Relaxed structures: amorphous SiO2/HfO2 with an oxide layer of 75% Na and 25% Be

Each slab has the added oxide between SiO2 below and HfO2 above. Learned potentials melted, quenched and relaxed it. DFT then relaxed only its middle, for up to 12 steps.

A slab (Be2Hf24Na6O101Si24), relaxed in r2SCAN:
157
Lattice="10.5 0 0 0 10.5 0 0 0 28" pbc="T T F"
O 3.55 8.438 5.204
O 6.117 7.909 5.266
O 8.722 7.001 5.437
O 0.806 8.001 5.399
O 2.307 5.9 5.645
Si 2.321 7.546 5.826
O 5.354 0.035 5.863
O 6.654 5.325 5.906
Si 4.986 8.916 5.891
Si 7.18 6.887 5.996
O 6.625 2.439 6.268
Si 10.06 7.42 6.303
O 7.717 10.283 6.732
Si 6.469 0.862 6.788
O 0.992 3.598 6.839
Si 6.401 3.985 6.849
Si 1.484 5.181 6.894
O 0.138 6.085 7.063
O 4.889 4.062 7.418
O 2.421 7.739 7.441
O 9.618 8.591 7.354
O 7.299 7.582 7.482
O 4.834 8.659 7.497
Si 8.091 9.01 7.719
O 7.447 4.266 8.048
O 2.571 5.163 8.12
Si 1.266 2.675 8.174
O 0.709 1.144 8.287
Si 3.432 8.661 8.291
O 2.777 10.134 8.284
O 6.251 1.048 8.413
O 2.889 2.609 8.365
Si 3.678 4.028 8.485
Si 1.483 0.028 9.152
O 7.788 9.555 9.213
O 0.522 3.467 9.369
Na 6.016 7.486 9.473
Si 7.587 4.801 9.622
Si 6.548 0.075 9.709
O 3.598 7.89 9.7
O 0.706 9.21 9.706
O 8.357 6.279 9.788
O 4.098 3.891 10.008
O 5.244 9.798 10.063
O 6.139 5.145 10.217
Na 4.158 1.464 10.356
O 8.622 3.781 10.43
O 1.996 0.769 10.516
Si 10.191 3.418 10.765
O 6.908 1.107 10.937
O 10.198 1.853 11.324
Si 8.409 6.915 11.304
Si 3.569 7.658 11.308
Si 0.599 8.657 11.255
Si 4.634 4.628 11.378
O 9.83 7.71 11.444
O 4.1 6.175 11.514
O 7.133 7.961 11.464
O 2.015 7.965 11.736
Si 0.978 0.974 11.792
O 0.462 4.254 11.889
O 0.449 9.978 12.204
O 3.272 3.934 12.3
O 4.548 8.546 12.296
O 5.737 4.05 12.395
O 8.245 5.776 12.4
Si 6.506 1.148 12.537
Be 1.769 4.195 12.7
Si 6.184 8.561 12.662
O 4.913 1.44 12.822
O 1.819 1.601 12.964
O 6.686 10.076 13.051
O 7.485 2.172 13.32
Hf 7.459 4.268 13.404
Hf 3.518 2.497 13.867
Na 3.08 9.707 13.888
O 6.445 7.723 13.988
Na 10.419 2.567 14.136
O 1.774 3.921 14.274
O 9.114 4.32 14.655
O 6.372 5.136 14.802
Be 5.793 6.597 14.766
O 2.908 1.085 15.255
Na 7.313 9.455 15.315
O 4.14 3.713 15.391
O 4.462 6.8 15.51
O 2.861 8.944 16.135
Hf 2.277 4.267 16.163
Si 9.205 4.353 16.256
Si 4.211 8.069 16.487
O 5.429 9.17 16.462
O 0.12 3.537 16.65
O 7.851 3.522 16.736
Hf 5.649 4.581 16.688
O 1.902 6.058 16.762
Na 0.404 7.672 16.918
Hf 2.375 0.239 16.979
O 9.258 5.717 17.107
O 6.539 6.256 17.168
O 0.404 10.211 17.16
O 2.354 2.535 17.346
O 7.764 10.113 17.461
O 5.624 2.78 17.717
O 3.897 4.573 17.914
O 4.125 7.637 18.048
O 4.074 0.562 18.155
Hf 5.944 9.754 18.315
O 9.277 8.053 18.437
Hf 7.944 6.513 18.507
Hf 9.431 9.967 18.505
O 9.345 1.744 18.564
Hf 0.59 2.745 18.553
Hf 7.534 2.671 18.569
Hf 2.658 6.393 18.619
Hf 3.893 2.533 18.691
O 1.588 1.139 19.119
O 1.443 4.482 19.121
O 7.161 4.564 19.129
O 1.532 7.853 19.105
O 6.702 8.099 19.13
O 6.588 1.01 19.197
O 2.93 2.791 20.73
O 8.179 2.788 20.728
O 2.931 6.28 20.728
O 8.179 6.285 20.728
O 2.933 9.78 20.724
O 8.185 9.782 20.728
O 0.4 2.783 20.919
O 5.651 2.785 20.922
O 0.401 6.282 20.919
O 5.652 6.283 20.925
O 0.405 9.783 20.927
O 5.656 9.782 20.917
Hf 1.517 1.035 21.209
Hf 6.769 1.035 21.204
Hf 1.52 4.534 21.211
Hf 6.769 4.534 21.211
Hf 1.52 8.032 21.206
Hf 6.772 8.033 21.21
Hf 4.182 2.783 22.315
Hf 9.431 2.784 22.313
Hf 4.182 6.281 22.316
Hf 9.433 6.283 22.314
Hf 4.185 9.781 22.308
Hf 9.432 9.782 22.315
O 0.076 1.035 22.738
O 2.885 1.036 22.68
O 5.327 1.03 22.73
O 8.133 1.037 22.681
O 0.08 4.531 22.736
O 2.887 4.54 22.689
O 5.331 4.53 22.74
O 8.137 4.54 22.686
O 0.082 8.031 22.736
O 2.889 8.034 22.679
O 5.332 8.035 22.737
O 8.139 8.035 22.685

A slab (Be2Hf24Na6O101Si24), relaxed in r2SCAN:
157
Lattice="10.5 0 0 0 10.5 0 0 0 28" pbc="T T F"
O 10.174 3.996 5.316
O 0.719 6.55 5.384
O 10.313 9.225 5.477
O 7.575 3.194 5.618
O 9.475 1.37 5.707
O 2.319 4.42 5.694
O 6.128 1.006 5.794
Si 0.816 5 5.948
Si 9.132 2.937 6.024
O 4.923 3.544 5.969
Si 0.765 8.012 6.088
O 2.261 8.677 6.148
O 4.152 6.164 6.237
Si 6.217 2.586 6.295
Si 10.264 0.127 6.361
O 5.412 8.695 6.371
O 3.888 0.28 6.547
Si 3.755 4.588 6.467
O 1.303 0.606 6.577
Si 5.433 10.312 6.688
Si 2.505 10.096 6.95
Si 4.936 7.294 7.113
O 0.504 5.069 7.546
O 9.269 3.171 7.629
O 6.242 6.45 7.56
O 0.287 7.834 7.632
O 9.679 10.195 7.824
O 6.409 2.52 7.92
O 3.454 4.271 8.031
O 8.171 8.088 7.982
O 6.099 10.469 8.171
Si 9.75 4.507 8.414
O 4.032 7.667 8.417
Si 9.619 8.668 8.382
O 8.523 5.543 8.54
O 2.544 9.824 8.542
Si 7.463 6.754 8.553
Si 6.594 1.3 8.982
Si 2.643 8.182 9.14
O 2.138 6.557 9.184
Si 3.088 5.207 9.316
O 8.007 1.08 9.654
O 10.189 4.103 9.921
O 4.482 5.623 10.023
O 9.883 8.586 9.988
O 5.535 1.676 10.129
O 6.837 6.911 10.058
O 2.348 4.128 10.241
O 2.002 8.576 10.61
Na 8.351 2.842 10.835
Si 0.956 3.781 10.922
Si 5.456 6.575 10.865
O 0.935 2.199 11.248
O 4.692 8.014 11.178
Si 0.489 8.657 11.212
Na 8.204 10.202 11.341
Be 4.773 1.829 11.354
O 3.953 0.421 11.756
O 0.269 10.156 11.853
Si 4.555 9.387 12.074
O 0.811 4.739 12.203
O 5.761 5.728 12.217
O 0.144 7.415 12.207
O 4.885 3.067 12.325
Si 0.518 1.183 12.478
O 6.107 9.684 12.483
O 7.444 3.678 12.738
Si 5.907 4.196 12.881
Be 2.925 0.109 12.952
O 9.645 1.89 12.994
Si 0.383 6.026 13.142
O 3.469 9.169 13.266
O 1.883 1.14 13.432
O 9.44 5.441 13.706
O 8.137 9.973 13.911
Hf 8.951 3.51 14.09
Na 3.565 6.861 14.095
Si 6.523 9.764 14.059
O 1.409 6.338 14.298
Na 4.18 2.5 14.367
O 5.609 4.451 14.462
O 0.167 10.342 14.621
O 6.189 8.321 14.72
O 5.859 0.508 14.829
Na 8.299 7.063 14.823
O 0.22 3.071 15.171
Si 9.178 10.2 15.159
Hf 1.226 1.177 15.813
O 7.923 3.508 15.812
O 3.15 1.472 16.028
Na 0.648 7.862 15.973
O 9.065 8.877 16.094
O 8.851 0.919 16.183
O 4.559 6.14 16.364
Hf 6.015 4.502 16.482
O 9.908 5.924 16.503
O 4.162 9.394 16.488
Hf 5.612 7.905 16.626
O 5.072 2.74 16.674
Hf 0.511 4.288 16.71
O 7.091 6.46 16.738
Hf 5.36 0.659 16.798
O 2.393 4.626 17.008
O 1.32 10.165 17.115
O 6.654 9.433 17.374
O 1.247 2.431 17.489
Hf 8.329 2.456 17.844
Hf 3.243 2.696 17.838
O 2.007 7.559 17.777
Hf 8.561 9.7 17.94
O 6.853 1.273 18.015
Hf 8.587 5.948 17.98
Hf 3.334 6.112 18.009
Hf 2.834 9.363 18.002
O 7.245 4.259 18.101
O 4.031 0.796 18.425
O 9.791 4.186 18.385
O 4.387 4.351 18.503
O 4.546 7.764 18.485
O 9.265 7.842 18.507
O 9.53 0.861 18.56
O 3.156 2.567 20.114
O 8.407 2.569 20.119
O 3.148 6.053 20.117
O 8.398 6.053 20.119
O 3.155 9.557 20.116
O 8.407 9.557 20.117
O 0.43 2.559 20.309
O 5.681 2.562 20.311
O 0.424 6.055 20.313
O 5.673 6.061 20.318
O 0.431 9.554 20.305
O 5.677 9.558 20.312
Hf 4.566 0.811 20.6
Hf 9.817 0.806 20.599
Hf 4.56 4.31 20.604
Hf 9.807 4.306 20.605
Hf 4.56 7.808 20.604
Hf 9.812 7.804 20.601
Hf 1.898 2.558 21.697
Hf 7.149 2.561 21.701
Hf 1.893 6.054 21.701
Hf 7.144 6.059 21.704
Hf 1.897 9.554 21.697
Hf 7.147 9.558 21.698
O 0.749 0.804 22.124
O 3.188 0.81 22.065
O 6 0.81 22.127
O 8.44 0.811 22.065
O 0.743 4.305 22.131
O 3.184 4.307 22.075
O 5.993 4.31 22.133
O 8.434 4.31 22.08
O 0.746 7.807 22.129
O 3.185 7.806 22.072
O 5.996 7.813 22.134
O 8.437 7.806 22.07

A slab (Be2Hf24Na6O101Si24), relaxed in r2SCAN:
157
Lattice="10.5 0 0 0 10.5 0 0 0 28" pbc="T T F"
O 3.506 0.895 5.133
O 6.03 0.002 5.26
O 0.724 1.404 5.283
O 8.492 1.073 5.361
O 3.828 8.836 5.572
Si 4.524 10.298 5.796
Si 2.151 1.126 6.016
Si 9.848 1.529 6.14
O 1.508 7.546 6.133
Si 7.138 0.727 6.206
O 4.62 3.964 6.245
O 7.426 4.479 6.189
O 1.972 4.996 6.342
O 9.909 5.659 6.423
O 9.697 3.078 6.547
Si 2.565 8.672 6.616
O 1.912 10.171 6.738
O 6.497 2.115 6.776
Si 6.124 3.7 6.848
Si 0.924 6.165 6.807
O 2.488 2.455 6.912
Si 3.104 3.962 6.912
Si 8.919 4.444 6.895
O 4.598 0.019 7.434
O 7.571 10.186 7.389
O 9.974 0.565 7.454
O 3.237 8.404 8.091
Si 8.942 10.105 8.272
O 6.092 4.233 8.391
O 3.309 4.565 8.377
O 0.801 6.593 8.377
O 8.658 4.427 8.514
O 9.435 8.549 8.506
Si 4.135 9.627 8.719
Si 10.426 7.556 9.299
Si 7.348 4.136 9.425
O 5.518 9.036 9.392
Na 1.712 1.431 9.475
O 3.422 0.133 9.695
O 9.038 0.217 9.764
Na 4.937 1.88 9.787
Si 2.84 4.504 10.013
O 7.374 2.674 10.128
O 0.952 8.481 10.145
O 3.079 3.007 10.437
O 9.703 6.552 10.36
O 1.283 4.943 10.457
O 7.182 5.24 10.538
O 3.641 5.718 10.803
Si 5.922 8.92 10.949
O 6.227 7.406 11.32
O 7.323 9.626 11.309
Si 8.749 10.33 11.326
Si 0.215 5.732 11.376
Si 7.285 2.222 11.745
Si 0.812 8.57 11.758
Si 6.698 6.003 11.85
O 4.707 9.388 11.875
O 5.878 1.611 12.032
O 9.95 9.456 11.995
O 8.607 1.253 12.088
Na 3.596 1.507 12.15
O 0.73 7.011 12.329
O 10.007 4.721 12.417
Si 3.883 5.798 12.41
O 2.106 9.244 12.389
O 7.631 3.541 12.592
O 5.443 5.396 12.655
O 7.866 6.084 12.968
Si 3.603 8.95 12.974
O 3.018 4.629 13.086
O 3.715 7.289 13.119
Si 8.595 4.631 13.272
O 3.847 10.008 14.152
O 3.422 2.201 14.4
O 1.328 0.56 14.479
Na 5.806 1.159 14.544
Si 3.143 3.807 14.543
Na 0.485 6.113 14.738
Be 2.874 0.699 14.843
O 8.757 4.275 14.788
Na 5.731 6.402 14.889
O 8.644 10.089 14.979
Hf 10.055 0.961 15.063
O 1.721 4.258 15.196
O 4.388 4.571 15.283
O 3.11 8.263 16.221
O 10.058 2.535 16.444
O 6.669 2.697 16.542
O 6.451 7.988 16.532
O 3.11 0.303 16.573
O 6.732 5.277 16.632
O 10.315 8.007 16.62
O 6.455 10.469 16.636
O 10.104 5.233 16.742
O 10.405 0.011 16.759
Hf 8.21 9.167 16.781
Hf 8.357 4.006 16.887
Hf 4.729 9.139 17.004
O 3.127 3.203 17.139
Hf 1.197 3.864 17.115
Hf 5.07 3.901 17.08
Hf 1.514 9.084 17.075
Hf 6.655 1.292 18.154
Hf 3.125 1.424 18.246
Hf 6.559 6.583 18.204
Hf 10.217 6.595 18.206
O 8.359 7.663 18.216
Hf 10.065 1.284 18.291
O 8.396 2.459 18.37
O 4.611 7.646 18.41
O 4.988 2.349 18.464
O 1.233 2.354 18.47
O 1.684 7.63 18.474
O 8.367 10.374 18.512
O 8.367 5.175 18.643
O 1.236 5.101 18.669
O 5.095 5.098 18.654
O 1.496 10.354 18.712
O 4.788 10.356 18.66
Be 3.156 7.23 18.983
O 3.14 1.064 20.324
O 6.644 1.065 20.326
O 10.145 1.066 20.32
O 3.131 6.315 20.316
O 6.636 6.314 20.312
O 10.146 6.314 20.316
O 3.143 3.788 20.517
O 6.647 3.789 20.514
O 10.146 3.788 20.519
O 3.139 9.039 20.517
O 6.64 9.038 20.509
O 10.139 9.04 20.512
Hf 1.394 4.905 20.805
Hf 4.893 4.904 20.798
Hf 8.397 4.903 20.801
Hf 1.389 10.156 20.805
Hf 4.891 10.156 20.808
Hf 8.391 10.156 20.804
Hf 3.144 2.319 21.907
Hf 6.646 2.321 21.907
Hf 10.145 2.317 21.908
Hf 3.137 7.566 21.902
Hf 6.638 7.569 21.897
Hf 10.139 7.57 21.901
O 1.392 1.025 22.279
O 4.893 1.026 22.281
O 8.398 1.025 22.278
O 1.396 3.468 22.335
O 4.897 3.468 22.327
O 8.394 3.469 22.334
O 1.39 6.276 22.278
O 4.886 6.275 22.267
O 8.39 6.278 22.268
O 1.386 8.719 22.331
O 4.891 8.716 22.329
O 8.387 8.718 22.328

A slab (Be2Hf24Na6O101Si24), relaxed in r2SCAN:
157
Lattice="10.5 0 0 0 10.5 0 0 0 28" pbc="T T F"
O 4.682 3.587 5.231
O 3.889 1.062 5.315
O 7.399 4.626 5.343
O 5.248 6.187 5.308
O 4.439 8.883 5.405
O 0.279 1.008 5.747
O 2.062 2.992 5.668
Si 5.783 4.693 5.726
O 9.86 3.636 5.919
Si 3.622 2.554 5.954
O 8.658 9.953 6.004
O 9.553 6.292 6.077
Si 5.192 7.603 6.103
Si 4.602 10.347 6.112
Si 0.587 2.57 6.239
Si 8.778 4.847 6.243
O 6.201 0.14 6.28
O 6.732 8.081 6.38
O 0.325 8.695 6.514
Si 10.162 10.208 6.545
Si 7.301 9.563 6.782
Si 10.303 7.266 7.168
O 5.727 4.439 7.319
O 4.367 7.405 7.473
O 3.867 2.398 7.574
O 4.069 10.345 7.657
O 8.222 4.952 7.79
O 1.017 6.368 7.784
O 0.714 2.523 7.855
O 10.142 0.188 8.099
O 9.318 7.638 8.413
O 7.586 9.566 8.385
Si 6.739 4.906 8.476
Si 4.22 1.172 8.6
Si 10.347 1.604 8.866
Si 4.479 6.776 8.947
O 3.256 5.71 9.105
O 5.983 6.189 9.099
Si 1.676 6.048 9.2
O 5.702 1.208 9.343
O 9.034 2.418 9.285
Si 8.463 8.652 9.404
O 6.867 3.882 9.689
O 3.189 1.185 9.852
O 0.912 4.834 9.951
O 1.416 7.423 10.023
O 4.264 7.941 10.026
O 0.581 1 10.204
Si 8.151 3.222 10.376
O 9.301 9.667 10.372
O 7.544 7.892 10.507
Si 6.178 1.11 10.919
O 9.04 4.378 11.096
Si 10.469 10.361 11.224
O 7.443 2.096 11.319
Si 3.437 0.919 11.448
Si 0.119 4.737 11.363
O 6.668 10.16 11.388
Si 1.284 7.54 11.625
Si 4.043 8.299 11.586
O 3.559 9.828 11.68
O 4.889 1.563 11.806
Si 6.97 8.616 11.896
O 0.711 9.045 11.916
O 0.325 6.245 12.061
O 0.662 3.473 12.171
O 2.798 7.425 12.221
O 5.46 8.063 12.314
O 2.278 1.444 12.418
O 10.218 0.857 12.515
Si 0.854 2.044 12.926
O 7.925 8.424 13.134
Na 7.979 2.11 13.604
Na 8.829 6.339 13.637
O 5.389 5.553 14.097
O 3.227 3.857 14.185
O 8.2 4.244 14.227
Be 3.925 5.218 14.358
Na 9.425 9.532 14.357
O 0.682 2.328 14.478
O 0.052 5.229 14.944
Be 9.365 4.285 15.217
Na 6.005 7.825 15.189
O 8.861 0.907 15.287
Hf 6.513 4.551 15.272
O 3.018 6.065 15.343
O 6.28 2.499 15.368
Hf 1.732 4.278 15.389
Na 3.975 2.068 15.725
O 7.544 6.099 16.158
Hf 0.076 1.526 16.459
O 9.357 3.389 16.512
Hf 7.326 1.284 16.572
O 1.881 2.629 16.632
O 6.176 10.186 16.674
O 1.231 10.423 16.71
Na 0.454 6.688 16.832
O 5.098 4.776 16.858
O 1.871 5.005 17.334
Hf 3.572 6.33 17.292
O 4.933 7.762 17.325
O 9.387 8.148 17.406
O 9.041 0.958 17.74
O 2.174 7.702 17.834
Hf 8.136 6.586 17.947
O 7.09 2.768 18.053
O 3.934 2.558 18.44
Hf 5.561 9.312 18.437
Hf 1.911 9.522 18.376
Hf 2.178 3.465 18.541
Hf 9.032 3.503 18.547
O 9.72 5.385 18.508
Hf 5.44 3.841 18.598
Hf 8.823 9.611 18.624
O 0.312 2.635 18.697
O 7.218 8.115 18.808
O 3.719 10.176 18.927
O 7.062 0.108 19.109
O 3.725 5.174 19.067
O 7.101 5.172 19.061
O 0.184 10.143 19.177
O 1.892 3.978 20.698
O 5.391 3.978 20.698
O 8.886 3.98 20.701
O 1.901 9.228 20.694
O 5.403 9.228 20.699
O 8.897 9.23 20.695
O 1.894 1.257 20.888
O 5.396 1.256 20.895
O 8.894 1.26 20.892
O 1.895 6.507 20.892
O 5.398 6.507 20.894
O 8.896 6.507 20.893
Hf 0.144 0.145 21.174
Hf 3.645 0.143 21.178
Hf 7.146 0.143 21.181
Hf 0.144 5.394 21.181
Hf 3.645 5.394 21.179
Hf 7.145 5.393 21.182
Hf 1.892 2.729 22.281
Hf 5.392 2.731 22.283
Hf 8.892 2.73 22.285
Hf 1.898 7.981 22.28
Hf 5.4 7.981 22.285
Hf 8.899 7.981 22.282
O 0.148 9.276 22.647
O 0.144 1.582 22.705
O 3.639 1.586 22.704
O 7.143 1.583 22.709
O 0.137 4.025 22.655
O 3.64 4.028 22.656
O 7.135 4.025 22.659
O 0.149 6.835 22.708
O 3.647 6.837 22.704
O 7.149 6.833 22.709
O 3.65 9.279 22.655
O 7.151 9.277 22.657

A slab (Be2Hf24Na6O101Si24), relaxed in r2SCAN:
157
Lattice="10.5 0 0 0 10.5 0 0 0 28" pbc="T T F"
O 6.951 3.549 5.231
O 6.337 0.711 5.301
O 4.456 2.57 5.602
O 8.089 6.135 5.557
O 9.718 8.455 5.614
Si 6.037 2.273 5.743
O 7.079 8.586 5.783
O 1.895 8.942 5.765
O 0.237 0.528 5.908
Si 8.378 7.651 6.149
O 2.039 2.406 6.238
Si 7.242 4.876 6.203
Si 0.393 9.435 6.207
Si 6.135 9.835 6.222
O 3.613 6.975 6.293
O 4.548 9.423 6.273
O 5.799 5.492 6.597
Si 3.227 8.515 6.62
O 9.952 2.892 6.729
Si 0.662 1.818 6.814
Si 3.451 2.865 6.857
O 3.433 4.455 7.139
Si 4.321 5.8 7.163
O 6.229 2.314 7.34
O 8.01 4.345 7.548
O 8.595 7.397 7.736
O 6.647 10.227 7.72
O 0.296 9.447 7.82
Si 8.977 3.139 8.012
O 2.76 8.645 8.194
Si 6.831 1.205 8.341
O 3.767 2.085 8.275
O 0.946 1.65 8.425
O 8.358 1.677 8.443
O 4.397 6.359 8.66
Si 1.286 8.733 8.882
O 0.512 7.299 9.058
Si 9.386 7.257 9.157
O 9.877 3.412 9.373
O 5.93 1.283 9.68
Si 4.388 1.792 9.736
Si 0.771 2.639 9.702
O 8.984 5.859 9.866
O 1.923 3.735 10.055
Si 3.808 6.824 10.112
O 1.267 9.774 10.135
O 9.008 8.423 10.26
O 3.358 0.785 10.423
O 2.399 7.503 10.375
O 4.434 3.132 10.644
O 4.882 7.859 10.712
O 0.796 1.64 11
Si 1.922 0.403 11.062
Si 3.129 3.984 11.127
O 3.705 5.486 11.095
O 6.73 6.234 11.092
Si 8.257 5.694 11.316
Na 8.761 2.18 11.649
Be 1.914 7.923 11.774
Si 9.474 8.255 11.833
Si 5.912 7.417 11.858
O 8.228 4.278 12.002
O 0.501 8.198 12.181
Na 5.911 4.29 12.32
O 8.869 6.826 12.349
O 6.646 8.794 12.286
O 2.219 0.068 12.599
O 7.125 1.021 12.71
O 2.745 3.614 12.652
O 8.97 9.591 12.668
O 2.884 8.101 12.921
Si 7.42 9.983 13.064
O 5.367 6.765 13.219
Na 3.273 6.063 13.729
Si 3.03 9.523 13.659
O 4.923 2.811 13.836
O 4.586 9.745 14.037
Na 0.169 9.891 14.084
Si 3.355 3.131 14.157
Na 8.499 5.06 14.244
Hf 6.368 1.661 14.634
O 7.107 9.951 14.66
Hf 5.588 8.063 14.843
O 2.565 1.986 14.96
O 7.38 6.982 15.046
O 2.141 9.714 14.984
O 7.757 2.908 15.083
O 3.088 4.341 15.193
O 3.849 7.259 15.559
O 5.774 1.342 16.473
Be 8.251 3.366 16.503
O 0.675 1.412 16.7
Hf 2.169 3.084 16.736
O 8.891 4.814 16.73
O 6.131 5 16.745
O 6.157 8.248 16.818
O 0.837 8.369 16.762
O 1.322 5.123 16.855
Hf 7.438 6.431 16.922
Hf 1.971 10.278 16.899
Hf 2.427 6.987 16.955
Na 7.27 10.227 16.953
O 3.154 1.205 17.58
O 8.567 2.413 17.643
O 3.265 8.887 17.641
O 3.725 3.514 17.887
O 9.06 10.077 18.078
Hf 10.344 5.116 18.216
O 9.032 6.886 18.153
Hf 9.995 1.382 18.338
Hf 4.994 1.59 18.268
O 3.786 6.497 18.303
Hf 5.072 4.881 18.371
Hf 4.984 8.326 18.424
Hf 10.187 8.501 18.41
O 0.744 3.247 18.664
O 1.015 6.74 18.844
O 1.019 10.179 18.826
O 5.799 10.222 18.807
O 6.111 3.173 18.912
O 6.298 6.668 18.854
O 4.997 1.455 20.491
O 10.248 1.454 20.484
O 4.997 4.954 20.491
O 10.248 4.955 20.485
O 4.998 8.454 20.49
O 10.249 8.454 20.486
O 2.275 1.449 20.686
O 7.523 1.45 20.686
O 2.275 4.95 20.684
O 7.524 4.95 20.685
O 2.277 8.45 20.682
O 7.526 8.449 20.686
Hf 1.163 3.2 20.969
Hf 6.412 3.2 20.974
Hf 1.163 6.699 20.968
Hf 6.412 6.699 20.974
Hf 1.163 10.199 20.969
Hf 6.413 10.198 20.975
Hf 3.748 1.448 22.075
Hf 9.001 1.449 22.07
Hf 3.747 4.949 22.075
Hf 8.999 4.949 22.071
Hf 3.748 8.448 22.073
Hf 9.001 8.448 22.072
O 5.044 3.201 22.449
O 10.295 3.201 22.441
O 5.043 6.702 22.448
O 10.296 6.702 22.443
O 5.044 10.201 22.447
O 10.295 10.203 22.442
O 2.603 3.2 22.497
O 7.855 3.2 22.497
O 2.602 6.699 22.496
O 7.855 6.699 22.499
O 2.603 10.199 22.497
O 7.855 10.199 22.498

A slab (Be2Hf24Na6O101Si24), relaxed in r2SCAN:
157
Lattice="10.5 0 0 0 10.5 0 0 0 28" pbc="T T F"
O 7.549 8.555 5.241
O 9.002 6.321 5.422
O 10.416 8.448 5.378
O 5.518 10.246 5.585
O 6.22 2.295 5.772
Si 8.935 7.883 5.782
O 3.552 1.296 5.882
O 8.865 1.651 5.965
O 2.024 6.709 6.035
O 2.268 9.375 5.994
O 0.997 1.225 6.111
O 8.237 4.099 6.232
O 0.493 4.634 6.181
Si 5.123 1.172 6.263
Si 1.264 8.144 6.281
Si 6.49 9.203 6.32
Si 2.34 0.419 6.516
Si 7.66 2.62 6.484
Si 9.44 5.14 6.45
Si 10.136 1.412 6.936
Si 1.809 5.321 6.901
O 3.163 4.462 7.203
O 5.609 8.139 7.175
O 8.773 8.165 7.39
O 7.305 10.165 7.368
O 9.89 0.076 7.814
O 0.75 8.021 7.83
O 5.156 1.197 7.9
O 9.471 5.821 7.928
O 10.246 2.674 7.964
O 2.434 0.303 8.126
O 7.465 2.416 8.088
Si 8.641 9.618 8.092
O 1.423 5.681 8.454
O 5.323 3.706 8.601
Si 4.047 4.688 8.595
O 4.529 6.225 8.607
Si 0.167 6.698 8.627
Si 5.025 7.752 8.651
Si 6.013 2.256 8.797
O 3.753 8.69 9.068
Na 7.718 5.662 9.326
Si 2.905 10.03 9.496
Si 10.159 2.973 9.626
O 6.319 7.719 9.648
O 8.387 9.418 9.662
O 9.161 4.144 9.985
O 3.294 4.631 9.971
O 1.241 3.087 10.116
O 10.199 7.046 10.094
O 4.057 0.396 10.195
O 6.189 1.748 10.32
O 9.663 1.683 10.542
Si 7.282 8.665 10.572
O 1.719 9.793 10.573
Si 2.384 3.81 10.997
Si 5.351 0.536 11.11
O 6.316 9.739 11.257
Na 7.615 3.437 11.517
O 8.094 7.635 11.525
Si 9.714 7.299 11.629
O 3.501 2.877 11.69
O 1.724 4.86 12.048
Si 9.785 1.734 12.172
O 10.457 8.598 12.172
Si 1.213 9.69 12.181
O 9.886 5.958 12.509
O 0.422 0.626 12.611
O 4.858 0.88 12.581
O 10.316 3.227 12.698
O 8.342 1.589 12.854
Si 4.486 2.461 12.949
O 5.984 3.074 13.017
Si 0.396 4.753 13.021
O 2.302 9.246 13.218
Be 6.986 1.96 13.661
O 3.505 2.505 14.179
Na 2.543 6.922 14.329
Na 1.298 2.509 14.361
O 0.829 4.868 14.537
O 6.655 1.142 14.833
Na 3.689 10.428 14.799
Na 8.611 10.402 14.839
Be 3.674 2.806 15.695
O 2.103 2.921 16.428
O 4.459 3.989 16.353
O 4.21 1.593 16.541
O 2.149 6.656 16.537
O 7.4 6.519 16.645
O 4.957 9.719 16.643
O 7.453 9.795 16.646
O 2.14 10.096 16.635
O 10.113 2.938 16.689
O 4.898 6.646 16.741
O 10.203 6.608 16.711
O 10.163 10.071 16.657
Hf 6.231 1.081 16.767
O 7.066 3.069 16.78
Hf 0.912 4.821 16.862
Hf 6.146 4.882 17.068
Hf 0.992 8.329 17.117
Hf 0.952 1.274 17.204
Hf 6.241 8.194 17.203
Hf 3.66 2.995 18.157
Hf 8.687 3.017 18.187
O 2.404 4.746 18.241
Hf 3.513 6.533 18.187
Hf 8.826 6.484 18.206
Hf 8.796 9.982 18.232
Hf 3.646 10.15 18.165
O 7.708 1.203 18.291
O 2.467 8.33 18.448
O 7.684 4.796 18.497
O 2.391 1.347 18.566
O 10.217 4.771 18.562
O 7.717 8.215 18.597
O 10.172 1.241 18.717
O 5.028 1.255 18.726
O 4.957 4.756 18.712
O 4.955 8.275 18.749
O 10.245 8.312 18.676
O 9.056 3.027 20.343
O 9.056 6.519 20.343
O 9.06 10.019 20.343
O 3.804 3.024 20.353
O 3.805 6.521 20.352
O 3.809 10.02 20.351
O 1.084 3.015 20.545
O 6.331 3.02 20.548
O 1.084 6.515 20.547
O 6.333 6.518 20.548
O 1.086 10.016 20.542
O 6.334 10.018 20.544
Hf 5.221 1.268 20.837
Hf 10.474 1.265 20.827
Hf 5.219 4.769 20.838
Hf 10.47 4.766 20.83
Hf 5.222 8.269 20.836
Hf 10.473 8.264 20.828
Hf 2.554 3.014 21.937
Hf 7.809 3.019 21.93
Hf 2.556 6.514 21.937
Hf 7.81 6.517 21.931
Hf 2.556 10.015 21.934
Hf 7.81 10.017 21.928
O 3.852 1.268 22.308
O 9.104 1.271 22.297
O 3.849 4.769 22.311
O 9.102 4.771 22.304
O 3.851 8.267 22.308
O 9.104 8.267 22.299
O 1.409 1.263 22.358
O 6.664 1.268 22.358
O 1.408 4.763 22.36
O 6.662 4.768 22.361
O 1.409 8.267 22.358
O 6.663 8.27 22.359
